Relaxed structures from a DFT study of ZrB2 (P6/mmm); AlB2-type structure, in shear on (11-22) along [-1-123]

They can include metastable forms, forms that only their symmetry keeps from distorting, and reference structures, such as a clean host or a free molecule. Many lattices were held, and may come from another functional.

The crystal (ZrB2), relaxed in r2SCAN with its shear strain held at 1.4% and its other strains free:
{"group": "C2/m", "cell": {"a": 3.149, "b": 5.481, "c": 3.58, "beta": 90.08}, "sites": [["B", "4h", 0, 0.3332, 0.5], ["Zr", "2a", 0, 0, 0]]}

The crystal (ZrB2), relaxed in r2SCAN with its shear strain held at 3.5% and its other strains free:
{"group": "C2/m", "cell": {"a": 3.121, "b": 5.472, "c": 3.622, "beta": 90.23}, "sites": [["B", "4h", 0, 0.3331, 0.5], ["Zr", "2a", 0, 0, 0]]}

The crystal (ZrB2), relaxed in r2SCAN with its shear strain held at 7% and its other strains free:
{"group": "C2/m", "cell": {"a": 3.077, "b": 5.459, "c": 3.695, "beta": 90.58}, "sites": [["B", "4h", 0, 0.3331, 0.5], ["Zr", "2a", 0, 0, 0]]}

The crystal (ZrB2), relaxed in r2SCAN with its shear strain held at 10.5% and its other strains free:
{"group": "C2/m", "cell": {"a": 3.036, "b": 5.446, "c": 3.77, "beta": 91.06}, "sites": [["B", "4h", 0, 0.3332, 0.5], ["Zr", "2a", 0, 0, 0]]}

The crystal (ZrB2), relaxed in r2SCAN with its shear strain held at 14% and its other strains free:
{"group": "C2/m", "cell": {"a": 2.998, "b": 5.432, "c": 3.848, "beta": 91.68}, "sites": [["B", "4h", 0, 0.3334, 0.5], ["Zr", "2a", 0, 0, 0]]}

The crystal (ZrB2), relaxed in r2SCAN with its shear strain held at 17.5% and its other strains free:
{"group": "C2/m", "cell": {"a": 2.966, "b": 5.42, "c": 3.927, "beta": 92.53}, "sites": [["B", "4h", 0, 0.3336, 0.5], ["Zr", "2a", 0, 0, 0]]}

The crystal (ZrB2), relaxed in r2SCAN with its shear strain held at 21% and its other strains free:
{"group": "C2/m", "cell": {"a": 2.938, "b": 5.409, "c": 4.008, "beta": 93.54}, "sites": [["B", "4h", 0, 0.3341, 0.5], ["Zr", "2a", 0, 0, 0]]}

The crystal (ZrB2), relaxed in r2SCAN with its shear strain held at 24.5% and its other strains free:
{"group": "C2/m", "cell": {"a": 2.913, "b": 5.398, "c": 4.09, "beta": 94.64}, "sites": [["B", "4h", 0, 0.3351, 0.5], ["Zr", "2a", 0, 0, 0]]}

The crystal (ZrB2), relaxed in r2SCAN with its shear strain held at 28% and its other strains free:
{"group": "C2/m", "cell": {"a": 2.893, "b": 5.395, "c": 4.171, "beta": 95.97}, "sites": [["B", "4h", 0, 0.3361, 0.5], ["Zr", "2a", 0, 0, 0]]}

The crystal (ZrB2), relaxed in r2SCAN with its shear strain held at 35% and its other strains free:
{"group": "C2/m", "cell": {"a": 2.862, "b": 5.402, "c": 4.336, "beta": 98.8}, "sites": [["B", "4h", 0, 0.3389, 0.5], ["Zr", "2a", 0, 0, 0]]}

The crystal (ZrB2), relaxed in r2SCAN with its shear strain held at 38.5% and its other strains free:
{"group": "C2/m", "cell": {"a": 2.855, "b": 5.407, "c": 4.42, "beta": 100.4}, "sites": [["B", "4h", 0, 0.3401, 0.5], ["Zr", "2a", 0, 0, 0]]}

The crystal (ZrB2), relaxed in r2SCAN with its shear strain held at 42% and its other strains free:
{"group": "C2/m", "cell": {"a": 2.856, "b": 5.407, "c": 4.507, "beta": 102.16}, "sites": [["B", "4h", 0, 0.3408, 0.5], ["Zr", "2a", 0, 0, 0]]}

The crystal (ZrB2), relaxed in r2SCAN with its shear strain held at 31.5% and its other strains free:
{"group": "C2/m", "cell": {"a": 2.874, "b": 5.398, "c": 4.253, "beta": 97.32}, "sites": [["B", "4h", 0, 0.3376, 0.5], ["Zr", "2a", 0, 0, 0]]}

The crystal (ZrB2), relaxed in PBEsol with its shear strain held at 1.4% and its other strains free:
{"group": "C2/m", "cell": {"a": 3.136, "b": 5.459, "c": 3.535, "beta": 90.07}, "sites": [["B", "4h", 0, 0.3333, 0.5], ["Zr", "2a", 0, 0, 0]]}

The crystal (ZrB2), relaxed in PBEsol with its shear strain held at 3.5% and its other strains free:
{"group": "C2/m", "cell": {"a": 3.109, "b": 5.451, "c": 3.578, "beta": 90.21}, "sites": [["B", "4h", 0, 0.3333, 0.5], ["Zr", "2a", 0, 0, 0]]}

The crystal (ZrB2), relaxed in PBEsol with its shear strain held at 7% and its other strains free:
{"group": "C2/m", "cell": {"a": 3.064, "b": 5.436, "c": 3.649, "beta": 90.52}, "sites": [["B", "4h", 0, 0.3334, 0.5], ["Zr", "2a", 0, 0, 0]]}

The crystal (ZrB2), relaxed in PBEsol with its shear strain held at 10.5% and its other strains free:
{"group": "C2/m", "cell": {"a": 3.022, "b": 5.423, "c": 3.723, "beta": 90.97}, "sites": [["B", "4h", 0, 0.3336, 0.5], ["Zr", "2a", 0, 0, 0]]}

The crystal (ZrB2), relaxed in PBEsol with its shear strain held at 14% and its other strains free:
{"group": "C2/m", "cell": {"a": 2.984, "b": 5.41, "c": 3.799, "beta": 91.56}, "sites": [["B", "4h", 0, 0.3338, 0.5], ["Zr", "2a", 0, 0, 0]]}

The crystal (ZrB2), relaxed in PBEsol with its shear strain held at 17.5% and its other strains free:
{"group": "C2/m", "cell": {"a": 2.95, "b": 5.398, "c": 3.876, "beta": 92.34}, "sites": [["B", "4h", 0, 0.3342, 0.5], ["Zr", "2a", 0, 0, 0]]}

The crystal (ZrB2), relaxed in PBEsol with its shear strain held at 21% and its other strains free:
{"group": "C2/m", "cell": {"a": 2.922, "b": 5.383, "c": 3.957, "beta": 93.31}, "sites": [["B", "4h", 0, 0.3347, 0.5], ["Zr", "2a", 0, 0, 0]]}

The crystal (ZrB2), relaxed in PBEsol with its shear strain held at 24.5% and its other strains free:
{"group": "C2/m", "cell": {"a": 2.894, "b": 5.378, "c": 4.036, "beta": 94.39}, "sites": [["B", "4h", 0, 0.3357, 0.5], ["Zr", "2a", 0, 0, 0]]}

The crystal (ZrB2), relaxed in PBEsol with its shear strain held at 28% and its other strains free:
{"group": "C2/m", "cell": {"a": 2.871, "b": 5.375, "c": 4.115, "beta": 95.61}, "sites": [["B", "4h", 0, 0.3368, 0.5], ["Zr", "2a", 0, 0, 0]]}

The crystal (ZrB2), relaxed in PBEsol with its shear strain held at 31.5% and its other strains free:
{"group": "C2/m", "cell": {"a": 2.851, "b": 5.38, "c": 4.194, "beta": 96.99}, "sites": [["B", "4h", 0, 0.3381, 0.5], ["Zr", "2a", 0, 0, 0]]}

The crystal (ZrB2), relaxed in PBEsol with its shear strain held at 38.5% and its other strains free:
{"group": "C2/m", "cell": {"a": 2.823, "b": 5.395, "c": 4.357, "beta": 99.88}, "sites": [["B", "4h", 0, 0.3407, 0.5], ["Zr", "2a", 0, 0, 0]]}

The crystal (ZrB2), relaxed in PBEsol with its shear strain held at 42% and its other strains free:
{"group": "C2/m", "cell": {"a": 2.824, "b": 5.395, "c": 4.442, "beta": 101.7}, "sites": [["B", "4h", 0, 0.3413, 0.5], ["Zr", "2a", 0, 0, 0]]}

The crystal (ZrB2), relaxed in PBEsol with its shear strain held at 35% and its other strains free:
{"group": "C2/m", "cell": {"a": 2.835, "b": 5.387, "c": 4.275, "beta": 98.38}, "sites": [["B", "4h", 0, 0.3395, 0.5], ["Zr", "2a", 0, 0, 0]]}

The crystal (ZrB2), relaxed in RPBE with its shear strain held at 1.4% and its other strains free:
{"group": "C2/m", "cell": {"a": 3.168, "b": 5.515, "c": 3.589, "beta": 90.08}, "sites": [["B", "4g", 0, 0.3332, 0], ["Zr", "2c", 0, 0, 0.5]]}

The crystal (ZrB2), relaxed in RPBE with its shear strain held at 3.5% and its other strains free:
{"group": "C2/m", "cell": {"a": 3.14, "b": 5.507, "c": 3.632, "beta": 90.22}, "sites": [["B", "4g", 0, 0.3332, 0], ["Zr", "2c", 0, 0, 0.5]]}

The crystal (ZrB2), relaxed in RPBE with its shear strain held at 7% and its other strains free:
{"group": "C2/m", "cell": {"a": 3.096, "b": 5.493, "c": 3.705, "beta": 90.57}, "sites": [["B", "4g", 0, 0.3332, 0], ["Zr", "2c", 0, 0, 0.5]]}

The crystal (ZrB2), relaxed in RPBE with its shear strain held at 10.5% and its other strains free:
{"group": "C2/m", "cell": {"a": 3.055, "b": 5.48, "c": 3.781, "beta": 91.04}, "sites": [["B", "4g", 0, 0.3334, 0], ["Zr", "2c", 0, 0, 0.5]]}

The crystal (ZrB2), relaxed in RPBE with its shear strain held at 14% and its other strains free:
{"group": "C2/m", "cell": {"a": 3.017, "b": 5.468, "c": 3.858, "beta": 91.67}, "sites": [["B", "4g", 0, 0.3336, 0], ["Zr", "2c", 0, 0, 0.5]]}

The crystal (ZrB2), relaxed in RPBE with its shear strain held at 17.5% and its other strains free:
{"group": "C2/m", "cell": {"a": 2.984, "b": 5.457, "c": 3.938, "beta": 92.5}, "sites": [["B", "4g", 0, 0.3339, 0], ["Zr", "2c", 0, 0, 0.5]]}

The crystal (ZrB2), relaxed in RPBE with its shear strain held at 21% and its other strains free:
{"group": "C2/m", "cell": {"a": 2.958, "b": 5.444, "c": 4.02, "beta": 93.51}, "sites": [["B", "4g", 0, 0.3342, 0], ["Zr", "2c", 0, 0, 0.5]]}

The crystal (ZrB2), relaxed in RPBE with its shear strain held at 24.5% and its other strains free:
{"group": "C2/m", "cell": {"a": 2.934, "b": 5.436, "c": 4.103, "beta": 94.66}, "sites": [["B", "4g", 0, 0.3352, 0], ["Zr", "2c", 0, 0, 0.5]]}

The crystal (ZrB2), relaxed in RPBE with its shear strain held at 28% and its other strains free:
{"group": "C2/m", "cell": {"a": 2.912, "b": 5.434, "c": 4.184, "beta": 95.95}, "sites": [["B", "4g", 0, 0.3363, 0], ["Zr", "2c", 0, 0, 0.5]]}

The crystal (ZrB2), relaxed in RPBE with its shear strain held at 35% and its other strains free:
{"group": "C2/m", "cell": {"a": 2.883, "b": 5.444, "c": 4.35, "beta": 98.87}, "sites": [["B", "4g", 0, 0.3392, 0], ["Zr", "2c", 0, 0, 0.5]]}

The crystal (ZrB2), relaxed in RPBE with its shear strain held at 38.5% and its other strains free:
{"group": "C2/m", "cell": {"a": 2.875, "b": 5.446, "c": 4.435, "beta": 100.4}, "sites": [["B", "4g", 0, 0.34, 0], ["Zr", "2c", 0, 0, 0.5]]}

The crystal (ZrB2), relaxed in RPBE with its shear strain held at 31.5% and its other strains free:
{"group": "C2/m", "cell": {"a": 2.895, "b": 5.437, "c": 4.267, "beta": 97.36}, "sites": [["B", "4g", 0, 0.3377, 0], ["Zr", "2c", 0, 0, 0.5]]}

The crystal (ZrB2), relaxed in RPBE with its shear strain held at 42% and its other strains free:
{"group": "C2/m", "cell": {"a": 2.881, "b": 5.442, "c": 4.525, "beta": 102.29}, "sites": [["B", "4g", 0, 0.3405, 0], ["Zr", "2c", 0, 0, 0.5]]}
